Relaxed structures: I4/mmm In(001) on Fm-3m PmPo(100)

2 cells of In(001) on 1 of PmPo(100), with [1-10] along [011]; the film is strained by −2.7% and −2.7% in the plane and +5.9% along its normal. The learned potential PET-MAD placed the film on the substrate, for up to three pairs of terminations. DFT then relaxed up to 6 Å on each side of the interface, with the rest of the substrate held and the rest of the film rigid, and the same atoms of each slab alone.

The interface (In10Pm4Po4), relaxed in r2SCAN+rVV10:
18
Lattice="4.5509 0 0 0 4.5509 0 0 0 38.4" pbc="T T F"
Po 0.013 4.548 7.57
Pm 2.294 2.276 8.175
Pm 0.011 0.002 11.056
Po 2.282 2.277 11.318
Pm 2.271 2.268 14.422
Po 4.547 4.543 14.578
Po 2.263 2.245 17.622
Pm 4.537 4.518 18.553
In 4.537 2.237 21.002
In 2.261 4.511 21.002
In 2.271 2.219 23.348
In 4.547 4.494 23.351
In 0.013 2.188 25.708
In 2.288 4.464 25.708
In 2.288 2.183 28.161
In 0.012 4.458 28.161
In 0.012 2.186 30.615
In 2.287 4.462 30.615

The strained slab of I4/mmm In(001) alone (In10), relaxed in r2SCAN+rVV10:
10
Lattice="4.5509 0 0 0 4.5509 0 0 0 23.04" pbc="T T F"
In 0.065 2.164 6.631
In 2.339 4.44 6.635
In 2.333 2.159 9.061
In 0.057 4.434 9.058
In 0.063 2.129 11.517
In 2.339 4.404 11.517
In 2.338 2.123 13.97
In 0.062 4.398 13.97
In 0.062 2.127 16.424
In 2.338 4.402 16.424
